Relaxed structures from a DFT study of a Si vacancy near the interface of pseudomorphic Si0.5Ge0.5 on Si(001)

They can include metastable forms and reference structures, such as a clean host or a free molecule. Learned potentials proposed many of the starting structures, and made any amorphous part.

A periodic cell (Ge60Si179, charge -2), relaxed in r2SCAN:
239
Lattice="12.174 0 0 0 12.174 0 0 0 33.1968" pbc="T T T"
Ge 7.909 0.59 0.694
Si 11.589 1.811 0.68
Si 3.044 3.017 0.734
Si 6.674 4.26 0.677
Ge 10.346 5.466 0.673
Ge 1.834 6.665 0.72
Si 5.467 7.958 0.691
Ge 9.119 9.156 0.704
Ge 0.629 10.306 0.704
Si 4.268 11.566 0.728
Ge 0.028 0.019 2.12
Si 3.655 1.207 2.118
Ge 7.253 2.451 2.116
Ge 10.997 3.625 2.108
Si 2.415 4.815 2.12
Ge 6.074 6.107 2.061
Ge 9.786 7.314 2.137
Si 1.229 8.495 2.131
Si 4.894 9.76 2.102
Si 8.483 10.959 2.131
Si 1.864 0.624 3.526
Si 5.444 1.8 3.529
Ge 9.125 3.051 3.534
Si 0.625 4.265 3.532
Ge 4.227 5.484 3.512
Ge 7.896 6.737 3.537
Si 11.634 7.887 3.528
Ge 3.056 9.157 3.518
Si 6.682 10.37 3.518
Ge 10.318 11.563 3.518
Si 6.082 0.009 4.912
Si 0.022 6.076 4.903
Si 3.645 7.318 4.917
Si 7.282 8.574 4.909
Ge 10.993 9.71 4.92
Si 2.468 11.016 4.917
Ge 9.725 1.222 5.003
Ge 1.227 2.442 4.96
Ge 4.863 3.631 4.959
Ge 8.495 4.886 4.979
Si 7.848 0.636 6.343
Ge 1.839 6.682 6.331
Ge 5.468 7.927 6.309
Ge 9.116 9.111 6.336
Ge 0.644 10.438 6.347
Si 4.266 11.616 6.293
Si 11.574 1.835 6.39
Si 3.038 3.081 6.388
Si 6.683 4.243 6.375
Ge 10.388 5.5 6.366
Si 7.264 2.438 7.736
Si 10.987 3.648 7.742
Ge 4.848 9.803 7.726
Ge 8.547 11.01 7.741
Si 0.007 0.059 7.801
Ge 3.66 1.237 7.763
Si 2.467 4.882 7.776
Ge 6.081 6.081 7.778
Si 9.713 7.307 7.778
Ge 1.199 8.549 7.759
Ge 9.126 3.047 9.103
Si 1.821 0.645 9.179
Si 5.484 1.896 9.168
Ge 0.624 4.269 9.172
Si 4.247 5.492 9.19
Si 7.917 6.732 9.154
Ge 11.515 7.945 9.203
Ge 3.025 9.185 9.207
Ge 6.698 10.401 9.174
Si 10.376 11.581 9.161
Ge 8.514 4.907 10.543
Ge 6.108 0.097 10.601
Ge 9.732 1.212 10.576
Si 1.262 2.444 10.583
Si 4.839 3.679 10.559
Si 0.032 6.117 10.57
Ge 3.674 7.324 10.635
Ge 7.316 8.543 10.603
Si 10.903 9.796 10.59
Si 2.389 11.028 10.572
Si 7.929 0.662 12.043
Ge 11.606 1.837 11.987
Si 3.048 3.081 11.969
Ge 6.669 4.259 11.987
Ge 10.377 5.536 11.962
Si 1.811 6.681 11.984
Si 5.505 7.972 12.04
Si 9.113 9.248 12.013
Ge 0.563 10.416 11.984
Ge 4.215 11.63 11.974
Si 12.112 0.028 13.449
Si 3.644 1.287 13.357
Si 7.335 2.465 13.417
Ge 10.954 3.688 13.412
Si 2.43 4.884 13.369
Ge 6.065 6.131 13.437
Ge 9.69 7.385 13.383
Ge 1.209 8.523 13.367
Ge 4.938 9.836 13.45
Si 8.553 11.052 13.434
Ge 1.828 0.64 14.745
Ge 5.465 1.842 14.79
Si 9.132 3.076 14.801
Si 0.636 4.296 14.764
Si 4.21 5.481 14.794
Si 7.91 6.727 14.822
Ge 11.524 8.004 14.839
Ge 3.068 9.108 14.808
Si 10.296 11.7 14.87
Ge 6.762 10.581 14.958
Ge 1.223 2.482 16.195
Si 4.88 3.7 16.157
Si 8.494 4.883 16.154
Ge 12.167 6.092 16.197
Si 3.659 7.267 16.198
Ge 7.319 8.571 16.224
Si 10.897 9.859 16.214
Ge 2.434 10.97 16.207
Ge 9.486 1.295 16.375
Si 6.174 0.282 16.473
Si 11.526 1.85 17.522
Si 6.777 3.994 17.51
Si 3.104 3.032 17.553
Si 10.294 5.487 17.555
Si 1.849 6.69 17.575
Si 5.488 7.821 17.57
Si 9.094 9.323 17.636
Si 0.567 10.374 17.573
Si 4.295 11.559 17.568
Si 7.469 1.604 18.33
Si 6.143 5.915 18.848
Si 12.13 0.028 18.916
Si 3.649 1.179 18.934
Si 10.928 3.641 18.912
Si 2.454 4.84 18.912
Si 9.716 7.373 18.889
Si 1.209 8.524 18.907
Si 4.894 9.692 18.911
Si 8.4 11.256 18.933
Si 9.034 2.812 20.048
Si 5.634 1.69 20.083
Si 0.607 4.23 20.249
Si 4.31 5.408 20.245
Si 7.921 6.62 20.229
Si 1.805 0.586 20.262
Si 11.564 7.881 20.262
Si 3.054 9.101 20.258
Si 6.725 10.293 20.278
Si 10.316 11.531 20.274
Si 4.956 3.522 21.509
Si 8.518 4.704 21.479
Si 9.751 1.194 21.61
Si 1.219 2.408 21.62
Si 0.004 6.046 21.61
Si 3.673 7.249 21.596
Si 7.307 8.442 21.606
Si 10.958 9.706 21.614
Si 2.433 10.928 21.619
Si 6.071 12.117 21.609
Si 3.102 2.986 22.915
Si 6.718 4.194 22.921
Si 10.321 5.382 22.904
Si 7.915 0.56 22.954
Si 11.569 1.794 22.98
Si 1.841 6.65 22.961
Si 5.484 7.86 22.974
Si 9.131 9.072 22.964
Si 0.61 10.307 22.976
Si 4.261 11.527 22.983
Si 3.655 1.183 24.331
Si 7.314 2.387 24.318
Si 10.962 3.617 24.331
Si 2.47 4.811 24.298
Si 6.1 6.018 24.306
Si 9.737 7.223 24.293
Si 1.228 8.476 24.328
Si 4.872 9.693 24.331
Si 8.523 10.91 24.322
Si 0.003 12.138 24.336
Si 1.829 0.58 25.694
Si 5.487 1.791 25.687
Si 9.135 3.002 25.69
Si 0.63 4.225 25.672
Si 4.276 5.429 25.681
Si 7.918 6.643 25.678
Si 11.563 7.855 25.67
Si 3.049 9.089 25.695
Si 6.699 10.306 25.69
Si 10.347 11.523 25.69
Si 0.016 6.048 27.048
Si 3.662 7.259 27.047
Si 7.311 8.475 27.044
Si 10.958 9.69 27.042
Si 2.442 10.924 27.05
Si 9.743 1.179 27.057
Si 1.222 2.408 27.054
Si 4.878 3.612 27.057
Si 8.527 4.827 27.056
Si 6.091 12.137 27.05
Si 7.912 0.578 28.419
Si 11.571 1.799 28.419
Si 3.049 3.017 28.42
Si 6.701 4.226 28.424
Si 10.358 5.444 28.414
Si 1.835 6.668 28.418
Si 5.483 7.874 28.41
Si 9.131 9.096 28.414
Si 0.612 10.318 28.406
Si 4.264 11.537 28.416
Si 3.654 1.191 29.782
Si 7.304 2.401 29.792
Si 10.964 3.624 29.787
Si 2.445 4.847 29.786
Si 6.087 6.055 29.784
Si 9.74 7.273 29.779
Si 1.226 8.504 29.778
Si 4.875 9.706 29.769
Si 8.524 10.93 29.782
Si 0.015 12.147 29.778
Si 9.133 3.018 31.148
Si 0.622 4.235 31.148
Si 7.906 6.675 31.147
Si 11.567 7.899 31.134
Si 3.054 9.115 31.145
Si 6.689 10.328 31.14
Si 10.358 11.552 31.136
Si 1.837 0.585 31.158
Si 5.467 1.809 31.157
Si 4.264 5.461 31.162
Si 9.77 1.204 32.513
Si 1.239 2.417 32.527
Si 4.85 3.632 32.534
Si 8.49 4.839 32.502
Si 0.01 6.075 32.483
Si 3.672 7.304 32.517
Si 7.284 8.507 32.507
Si 10.961 9.73 32.492
Si 2.477 10.942 32.523
Si 6.061 12.148 32.509

A periodic cell (Ge60Si179, charge -1, net moment 1 μB), relaxed in r2SCAN:
239
Lattice="12.174 0 0 0 12.174 0 0 0 33.1968" pbc="T T T"
Ge 7.901 0.594 0.696
Si 11.583 1.817 0.682
Si 3.036 3.019 0.735
Si 6.666 4.263 0.677
Ge 10.338 5.47 0.675
Ge 1.827 6.669 0.722
Si 5.458 7.962 0.694
Ge 9.109 9.162 0.707
Ge 0.621 10.31 0.707
Si 4.26 11.57 0.73
Ge 0.024 0.023 2.12
Si 3.651 1.208 2.119
Ge 7.25 2.454 2.116
Ge 10.995 3.63 2.109
Si 2.413 4.817 2.119
Ge 6.073 6.109 2.061
Ge 9.784 7.318 2.136
Si 1.226 8.498 2.131
Si 4.89 9.763 2.103
Si 8.479 10.963 2.133
Si 1.864 0.619 3.525
Si 5.445 1.795 3.526
Ge 9.127 3.046 3.53
Si 0.627 4.262 3.53
Ge 4.229 5.478 3.509
Ge 7.9 6.732 3.535
Si 11.635 7.884 3.527
Ge 3.056 9.152 3.518
Si 6.682 10.366 3.518
Ge 10.318 11.56 3.517
Si 6.086 0.004 4.909
Si 0.029 6.072 4.9
Si 3.652 7.311 4.912
Si 7.291 8.568 4.904
Ge 10.998 9.707 4.917
Si 2.471 11.01 4.915
Ge 9.732 1.219 5.001
Ge 1.232 2.437 4.956
Ge 4.868 3.625 4.953
Ge 8.503 4.878 4.975
Si 7.857 0.625 6.338
Ge 1.85 6.669 6.325
Ge 5.481 7.911 6.3
Ge 9.127 9.098 6.332
Ge 0.652 10.427 6.345
Si 4.273 11.605 6.288
Si 11.585 1.825 6.387
Si 3.046 3.068 6.38
Si 6.693 4.227 6.365
Ge 10.401 5.485 6.36
Si 7.277 2.424 7.73
Si 11.007 3.637 7.742
Ge 4.866 9.788 7.71
Ge 8.562 10.998 7.733
Si 0.023 0.049 7.797
Ge 3.671 1.226 7.756
Si 2.479 4.866 7.766
Ge 6.095 6.062 7.766
Si 9.73 7.291 7.769
Ge 1.216 8.535 7.751
Ge 9.144 3.027 9.094
Si 7.935 6.704 9.137
Si 1.838 0.631 9.176
Si 5.499 1.876 9.159
Ge 0.647 4.251 9.176
Si 4.263 5.465 9.175
Ge 11.538 7.917 9.192
Ge 3.052 9.166 9.19
Ge 6.714 10.382 9.161
Si 10.395 11.562 9.151
Ge 8.537 4.884 10.533
Ge 6.128 0.076 10.59
Ge 9.758 1.195 10.566
Si 1.291 2.428 10.591
Si 4.855 3.655 10.55
Si 0.055 6.095 10.575
Ge 3.689 7.294 10.61
Ge 7.332 8.513 10.576
Si 10.934 9.771 10.566
Si 2.431 11.01 10.553
Ge 0.612 10.376 11.945
Si 7.956 0.634 12.023
Ge 11.628 1.817 11.984
Si 3.082 3.058 11.982
Ge 6.688 4.235 11.968
Ge 10.397 5.504 11.961
Si 1.843 6.66 11.982
Si 5.52 7.93 12.005
Si 9.141 9.201 11.968
Ge 4.243 11.618 11.975
Si 3.691 1.271 13.386
Si 7.358 2.44 13.394
Ge 10.984 3.664 13.425
Si 2.454 4.866 13.372
Ge 6.077 6.099 13.415
Ge 9.716 7.36 13.371
Ge 1.246 8.505 13.363
Ge 4.944 9.783 13.405
Si 8.582 10.996 13.375
Si 0.021 12.162 13.397
Ge 1.862 0.63 14.759
Ge 5.527 1.846 14.821
Si 9.131 3.061 14.794
Si 0.667 4.278 14.777
Si 4.233 5.478 14.796
Si 7.922 6.689 14.789
Ge 11.564 7.953 14.819
Ge 3.095 9.112 14.817
Si 10.392 11.559 14.753
Ge 6.789 10.481 14.867
Ge 9.761 1.2 16.163
Ge 1.269 2.476 16.214
Si 4.891 3.701 16.186
Si 8.523 4.876 16.16
Ge 0.01 6.062 16.209
Si 3.665 7.265 16.205
Ge 7.335 8.517 16.201
Si 10.975 9.797 16.198
Ge 2.508 10.993 16.236
Si 6.236 0.149 16.365
Si 6.705 4.31 17.521
Si 11.585 1.84 17.561
Si 3.127 3.063 17.595
Si 10.314 5.427 17.569
Si 1.849 6.694 17.585
Si 5.465 7.909 17.569
Si 9.174 9.155 17.578
Si 0.622 10.373 17.578
Si 4.369 11.637 17.617
Si 8.059 0.873 17.806
Si 0.051 0.031 18.933
Si 10.718 3.54 18.93
Si 2.379 4.844 18.938
Si 6.055 6.07 18.921
Si 9.727 7.283 18.909
Si 1.217 8.525 18.922
Si 4.895 9.754 18.93
Si 8.554 11.002 18.908
Si 3.861 1.307 18.993
Si 8.58 2.696 19.934
Si 0.472 4.2 20.234
Si 1.922 0.648 20.264
Si 5.795 1.982 20.302
Si 4.222 5.448 20.296
Si 7.89 6.656 20.272
Si 11.556 7.881 20.269
Si 3.048 9.141 20.275
Si 6.728 10.366 20.281
Si 10.381 11.543 20.286
Si 9.616 1.206 21.537
Si 8.416 4.682 21.469
Si 6.081 0.033 21.625
Si 1.174 2.426 21.616
Si 12.127 6.036 21.614
Si 3.629 7.296 21.629
Si 7.295 8.505 21.623
Si 10.955 9.707 21.631
Si 2.434 10.968 21.63
Si 4.835 3.628 21.667
Si 11.474 1.821 22.913
Si 10.249 5.385 22.886
Si 7.895 0.565 23.007
Si 2.989 3.04 22.993
Si 6.664 4.262 22.993
Si 1.788 6.672 22.973
Si 5.462 7.905 22.986
Si 9.117 9.103 22.987
Si 0.598 10.339 22.981
Si 4.258 11.567 22.983
Si 12.115 0.002 24.305
Si 3.619 1.212 24.34
Si 7.281 2.419 24.338
Si 10.915 3.632 24.314
Si 9.701 7.235 24.295
Si 1.194 8.504 24.337
Si 4.852 9.732 24.343
Si 2.402 4.864 24.353
Si 6.072 6.083 24.355
Si 8.507 10.922 24.362
Si 1.778 0.605 25.679
Si 5.453 1.816 25.7
Si 9.106 3.025 25.701
Si 0.566 4.253 25.692
Si 4.239 5.468 25.705
Si 7.897 6.682 25.71
Si 11.527 7.876 25.673
Si 3.022 9.115 25.698
Si 6.673 10.327 25.713
Si 10.328 11.547 25.71
Si 2.402 10.951 27.044
Si 9.72 1.204 27.069
Si 1.189 2.43 27.054
Si 4.852 3.64 27.066
Si 8.504 4.851 27.069
Si 12.145 6.076 27.064
Si 3.631 7.293 27.065
Si 7.289 8.506 27.073
Si 10.934 9.71 27.053
Si 6.063 12.164 27.062
Si 7.889 0.598 28.428
Si 11.549 1.817 28.428
Si 3.021 3.036 28.42
Si 6.678 4.245 28.433
Si 10.327 5.467 28.434
Si 1.804 6.688 28.425
Si 5.458 7.894 28.426
Si 9.112 9.122 28.433
Si 0.59 10.332 28.414
Si 4.231 11.557 28.414
Si 3.632 1.21 29.783
Si 7.285 2.42 29.799
Si 10.947 3.642 29.795
Si 2.423 4.864 29.788
Si 6.067 6.072 29.793
Si 9.717 7.295 29.795
Si 1.205 8.52 29.788
Si 4.851 9.729 29.774
Si 8.506 10.954 29.794
Si 12.17 12.163 29.783
Si 11.55 7.912 31.143
Si 6.669 10.343 31.144
Si 10.344 11.567 31.145
Si 1.822 0.596 31.161
Si 5.45 1.82 31.159
Si 9.118 3.031 31.154
Si 0.608 4.247 31.153
Si 4.246 5.471 31.165
Si 7.887 6.69 31.157
Si 3.037 9.126 31.151
Si 9.76 1.217 32.519
Si 1.228 2.427 32.529
Si 4.838 3.642 32.536
Si 8.479 4.85 32.506
Si 0 6.086 32.487
Si 3.661 7.313 32.52
Si 7.269 8.521 32.511
Si 10.949 9.742 32.498
Si 2.464 10.953 32.526
Si 6.048 12.16 32.512

A periodic cell (Ge60Si179, charge -1, net moment 1 μB), relaxed in r2SCAN:
239
Lattice="12.174 0 0 0 12.174 0 0 0 33.1968" pbc="T T T"
Ge 7.905 0.605 0.697
Si 11.585 1.827 0.681
Si 3.041 3.03 0.735
Si 6.67 4.274 0.678
Ge 10.341 5.48 0.673
Ge 1.83 6.678 0.721
Si 5.462 7.972 0.694
Ge 9.113 9.171 0.708
Ge 0.623 10.319 0.705
Si 4.264 11.58 0.731
Ge 0.02 0.03 2.116
Si 3.649 1.216 2.117
Ge 7.247 2.462 2.115
Ge 10.992 3.638 2.105
Si 2.41 4.824 2.117
Ge 6.07 6.117 2.06
Ge 9.781 7.325 2.135
Si 1.224 8.505 2.128
Si 4.889 9.77 2.101
Si 8.476 10.971 2.131
Si 1.858 0.623 3.517
Si 5.441 1.801 3.522
Ge 9.124 3.054 3.526
Si 0.622 4.267 3.526
Ge 4.224 5.483 3.505
Ge 7.895 6.738 3.532
Si 11.631 7.889 3.522
Ge 3.053 9.156 3.512
Si 6.678 10.371 3.516
Ge 10.313 11.567 3.511
Si 6.076 0.008 4.905
Ge 1.219 2.436 4.946
Ge 4.858 3.627 4.949
Si 0.02 6.075 4.893
Si 3.641 7.312 4.905
Si 7.282 8.572 4.901
Ge 10.987 9.711 4.907
Si 2.462 11.012 4.905
Ge 9.722 1.224 4.994
Ge 8.493 4.883 4.971
Si 7.848 0.629 6.329
Ge 1.838 6.672 6.319
Ge 5.467 7.91 6.291
Ge 9.119 9.099 6.325
Ge 0.64 10.428 6.332
Si 4.259 11.607 6.28
Si 11.573 1.824 6.38
Si 3.03 3.064 6.369
Si 6.682 4.229 6.358
Ge 10.392 5.488 6.353
Ge 3.649 1.224 7.75
Si 7.259 2.424 7.721
Si 10.988 3.636 7.73
Ge 1.195 8.539 7.74
Ge 4.843 9.785 7.696
Ge 8.551 11 7.72
Si 0.008 0.043 7.786
Si 2.457 4.859 7.751
Ge 6.079 6.062 7.756
Si 9.721 7.29 7.763
Si 5.477 1.875 9.146
Ge 9.127 3.023 9.082
Si 7.922 6.702 9.125
Ge 6.696 10.378 9.132
Si 10.386 11.547 9.141
Si 1.813 0.63 9.172
Ge 0.625 4.248 9.165
Si 4.239 5.457 9.152
Ge 11.526 7.913 9.192
Ge 3.023 9.176 9.179
Ge 9.745 1.181 10.542
Si 4.829 3.654 10.536
Ge 8.515 4.877 10.52
Ge 7.316 8.519 10.549
Ge 6.098 0.06 10.561
Si 1.255 2.427 10.585
Si 0.039 6.086 10.575
Ge 3.646 7.286 10.569
Si 10.914 9.759 10.572
Si 2.401 11.015 10.557
Si 5.478 7.932 11.93
Si 7.939 0.594 11.973
Ge 11.591 1.815 11.985
Si 3.047 3.065 11.966
Ge 6.664 4.231 11.952
Ge 10.373 5.495 11.954
Si 1.829 6.649 11.981
Si 9.116 9.179 11.97
Ge 0.584 10.375 11.96
Ge 4.219 11.63 11.968
Si 7.346 2.391 13.323
Ge 6.034 6.133 13.35
Ge 4.884 9.746 13.348
Si 12.164 0 13.409
Si 3.671 1.297 13.373
Ge 10.945 3.664 13.433
Si 2.446 4.86 13.384
Ge 9.667 7.324 13.38
Ge 1.209 8.484 13.362
Si 8.557 10.98 13.364
Ge 1.853 0.646 14.757
Ge 5.528 1.889 14.784
Si 9.046 3.075 14.772
Si 0.637 4.286 14.776
Si 4.265 5.451 14.792
Si 7.852 6.625 14.788
Ge 11.513 7.938 14.815
Ge 3.065 9.076 14.806
Ge 6.733 10.387 14.789
Si 10.351 11.578 14.769
Si 6.124 0.048 16.198
Ge 9.746 1.259 16.164
Ge 1.377 2.534 16.213
Si 5.344 3.859 16.176
Si 8.043 4.707 16.152
Ge 12.026 6.021 16.213
Si 3.628 7.225 16.197
Ge 7.269 8.464 16.192
Si 10.922 9.79 16.189
Ge 2.46 10.965 16.203
Si 3.368 3.161 17.535
Si 10.031 5.374 17.521
Si 7.884 0.734 17.608
Si 11.625 1.882 17.557
Si 1.774 6.663 17.564
Si 5.454 7.769 17.609
Si 9.113 9.151 17.563
Si 0.579 10.363 17.558
Si 4.324 11.572 17.57
Si 0.006 0.031 18.909
Si 3.729 1.259 18.904
Si 7.243 2.675 18.861
Si 10.895 3.663 18.913
Si 2.487 4.872 18.919
Si 6.131 5.851 18.869
Si 9.676 7.278 18.894
Si 1.196 8.518 18.901
Si 4.883 9.691 18.897
Si 8.498 11.007 18.9
Si 1.856 0.645 20.237
Si 0.603 4.266 20.227
Si 11.535 7.887 20.241
Si 5.54 1.86 20.275
Si 9.085 3.03 20.279
Si 4.295 5.501 20.29
Si 7.852 6.676 20.26
Si 3.037 9.135 20.257
Si 6.692 10.345 20.27
Si 10.338 11.584 20.261
Si 6.09 0.008 21.626
Si 9.727 1.221 21.64
Si 1.206 2.448 21.611
Si 4.861 3.657 21.644
Si 8.525 4.878 21.632
Si 0.006 6.085 21.615
Si 3.652 7.319 21.635
Si 7.298 8.516 21.628
Si 10.943 9.735 21.601
Si 2.439 10.977 21.605
Si 7.909 0.602 22.999
Si 11.562 1.829 22.984
Si 3.029 3.053 22.987
Si 6.696 4.269 22.994
Si 10.353 5.481 22.985
Si 1.823 6.707 22.986
Si 5.474 7.928 22.996
Si 9.126 9.132 22.982
Si 0.603 10.356 22.959
Si 4.26 11.574 22.982
Si 12.171 0 24.341
Si 3.641 1.224 24.344
Si 10.958 3.656 24.348
Si 2.427 4.879 24.349
Si 9.744 7.31 24.346
Si 1.209 8.536 24.339
Si 7.302 2.439 24.351
Si 6.084 6.095 24.352
Si 4.864 9.752 24.352
Si 8.521 10.954 24.355
Si 1.821 0.612 25.707
Si 5.471 1.832 25.705
Si 9.131 3.046 25.71
Si 0.605 4.271 25.713
Si 4.256 5.484 25.709
Si 7.915 6.702 25.709
Si 11.563 7.928 25.711
Si 3.036 9.139 25.705
Si 6.691 10.352 25.713
Si 10.347 11.57 25.711
Si 6.082 0.007 27.069
Si 9.74 1.223 27.075
Si 1.215 2.443 27.069
Si 4.867 3.656 27.07
Si 8.521 4.873 27.072
Si 12.17 6.099 27.074
Si 3.643 7.31 27.066
Si 7.301 8.525 27.072
Si 10.952 9.749 27.078
Si 2.431 10.963 27.069
Si 7.907 0.615 28.431
Si 11.568 1.834 28.435
Si 3.042 3.051 28.432
Si 6.693 4.262 28.433
Si 10.344 5.486 28.435
Si 1.822 6.707 28.436
Si 5.471 7.912 28.426
Si 9.122 9.14 28.438
Si 0.609 10.36 28.433
Si 4.257 11.571 28.43
Si 0.009 0.011 29.797
Si 3.648 1.224 29.793
Si 7.297 2.435 29.801
Si 10.958 3.659 29.797
Si 2.436 4.879 29.794
Si 6.077 6.088 29.792
Si 9.727 7.31 29.796
Si 1.216 8.537 29.796
Si 4.866 9.74 29.783
Si 8.515 10.969 29.799
Si 11.558 7.925 31.146
Si 10.352 11.581 31.148
Si 1.835 0.613 31.169
Si 5.463 1.834 31.164
Si 9.129 3.045 31.155
Si 0.617 4.262 31.155
Si 4.257 5.485 31.168
Si 7.895 6.702 31.156
Si 3.047 9.14 31.156
Si 6.681 10.355 31.151
Si 9.763 1.229 32.519
Si 1.233 2.442 32.533
Si 4.844 3.654 32.538
Si 8.483 4.862 32.505
Si 0.004 6.098 32.488
Si 3.666 7.324 32.522
Si 7.276 8.53 32.513
Si 10.952 9.754 32.499
Si 2.47 10.964 32.529
Si 6.053 12.171 32.515
